Relaxed structures: P-3m1 TiS2(0001) on P42/mnm TiO2(110)

4 cells of TiS2(0001) on 2 of TiO2(110), with [1-100] along [001]; the film is strained by +0.1% and −4.9% in the plane and +2.5% along its normal. The learned potential PET-MAD placed the film on the substrate, for up to three pairs of terminations. DFT then relaxed up to 6 Å on each side of the interface, with the rest of the substrate held and the rest of the film rigid, and the same atoms of each slab alone.

The interface (48 O, 32 S and 40 Ti atoms), relaxed in r2SCAN+rVV10:
120
Lattice="5.9148 0 0 0 6.4877 0 0 0 56" pbc="T T F"
O 0.01 6.484 7.191
O 2.968 6.484 7.191
Ti 1.497 0.003 8.253
Ti 4.454 0.003 8.253
O 1.484 2.026 8.319
O 4.441 2.026 8.319
O 1.485 4.46 8.325
O 4.442 4.46 8.325
Ti 0.004 3.245 8.647
Ti 2.961 3.245 8.647
O 0 0.003 9.73
O 2.958 0.003 9.73
O 0 3.242 10.444
O 2.957 3.242 10.444
Ti 0.012 6.487 11.582
Ti 2.969 6.487 11.582
O 1.478 1.298 11.691
O 4.436 1.298 11.691
O 1.478 5.187 11.69
O 4.435 5.187 11.69
Ti 1.478 3.243 11.802
Ti 4.436 3.243 11.802
O 0 3.244 12.978
O 2.957 3.244 12.978
O 0 0 13.682
O 2.957 0 13.682
Ti 1.479 0 14.952
Ti 4.436 0 14.952
O 1.479 1.974 14.952
O 4.436 1.974 14.952
Ti 0 3.244 14.952
Ti 2.957 3.244 14.952
O 1.479 4.514 14.952
O 4.436 4.514 14.952
O 0 0 16.222
O 2.957 0 16.222
O 0 3.244 16.926
O 2.957 3.244 16.926
Ti 0 0 18.196
Ti 2.957 0 18.196
O 1.479 1.27 18.196
O 4.436 1.27 18.196
Ti 1.479 3.244 18.196
Ti 4.436 3.244 18.196
O 1.479 5.218 18.196
O 4.436 5.218 18.196
O 0 3.244 19.466
O 2.957 3.244 19.466
O 0 0 20.17
O 2.957 0 20.17
O 1.478 1.945 21.444
O 4.436 1.945 21.443
O 1.478 4.538 21.434
O 4.436 4.538 21.434
Ti 1.479 6.411 21.356
Ti 4.436 6.411 21.356
Ti 2.956 3.181 21.537
Ti 5.914 3.181 21.537
O 2.957 6.485 22.716
O 5.914 6.482 22.716
O 2.957 3.248 23.389
O 5.914 3.247 23.39
Ti 2.956 0.009 24.523
Ti 5.913 0.001 24.523
O 1.474 1.22 24.833
O 4.436 1.227 24.81
O 1.479 5.271 24.816
O 4.431 5.277 24.839
Ti 4.431 3.247 24.854
Ti 1.473 3.253 24.854
O 2.953 3.24 25.918
O 5.911 3.255 25.919
S 4.367 0.81 28.432
S 1.41 5.663 28.432
S 1.404 2.417 28.477
S 4.361 4.055 28.478
Ti 2.409 0.812 29.891
Ti 5.372 2.421 29.895
Ti 2.415 4.052 29.895
Ti 5.367 5.66 29.891
S 0.457 0.802 31.33
S 3.417 2.417 31.329
S 0.46 4.055 31.329
S 3.414 5.671 31.329
S 4.434 0.8 34.259
S 1.477 2.422 34.259
S 4.434 4.044 34.259
S 1.477 5.666 34.259
Ti 2.477 0.8 35.701
Ti 5.434 2.422 35.701
Ti 2.477 4.044 35.701
Ti 5.434 5.666 35.701
S 0.518 0.8 37.143
S 3.476 2.422 37.143
S 0.518 4.044 37.143
S 3.476 5.666 37.143
S 4.434 0.8 40.127
S 1.477 2.422 40.127
S 4.434 4.044 40.127
S 1.477 5.666 40.127
Ti 2.477 0.8 41.568
Ti 5.434 2.422 41.568
Ti 2.477 4.044 41.568
Ti 5.434 5.666 41.568
S 0.518 0.8 43.01
S 3.476 2.422 43.01
S 0.518 4.044 43.01
S 3.476 5.666 43.01
S 4.503 0.795 45.963
S 1.545 2.417 45.963
S 4.503 4.039 45.963
S 1.545 5.661 45.963
Ti 2.544 0.788 47.4
Ti 5.501 2.41 47.4
Ti 2.544 4.032 47.4
Ti 5.501 5.654 47.4
S 0.59 0.794 48.845
S 3.547 2.416 48.845
S 0.59 4.038 48.845
S 3.547 5.66 48.845

The strained slab of P-3m1 TiS2(0001) alone (32 S and 16 Ti atoms), relaxed in r2SCAN+rVV10:
48
Lattice="5.9148 0 0 0 6.4877 0 0 0 33.6" pbc="T T F"
S 4.38 0.797 6.587
S 1.422 2.419 6.587
S 4.38 4.041 6.587
S 1.422 5.663 6.587
Ti 2.426 0.797 8.033
Ti 5.383 2.419 8.033
Ti 2.426 4.04 8.033
Ti 5.383 5.662 8.033
S 0.469 0.797 9.471
S 3.426 2.419 9.471
S 0.469 4.041 9.471
S 3.426 5.663 9.471
S 4.449 0.797 12.427
S 1.491 2.419 12.427
S 4.449 4.041 12.427
S 1.491 5.663 12.427
Ti 2.491 0.797 13.868
Ti 5.449 2.419 13.868
Ti 2.491 4.041 13.868
Ti 5.449 5.663 13.868
S 0.533 0.797 15.31
S 3.49 2.419 15.31
S 0.533 4.041 15.31
S 3.49 5.663 15.31
S 4.449 0.797 18.294
S 1.491 2.419 18.294
S 4.449 4.041 18.294
S 1.491 5.663 18.294
Ti 2.491 0.797 19.736
Ti 5.449 2.419 19.736
Ti 2.491 4.041 19.736
Ti 5.449 5.663 19.736
S 0.533 0.797 21.177
S 3.49 2.419 21.177
S 0.533 4.041 21.177
S 3.49 5.663 21.177
S 4.517 0.792 24.131
S 1.56 2.414 24.131
S 4.517 4.036 24.131
S 1.56 5.658 24.131
Ti 2.558 0.785 25.567
Ti 5.516 2.407 25.567
Ti 2.558 4.029 25.567
Ti 5.516 5.651 25.567
S 0.604 0.791 27.013
S 3.562 2.413 27.013
S 0.604 4.035 27.013
S 3.562 5.657 27.013
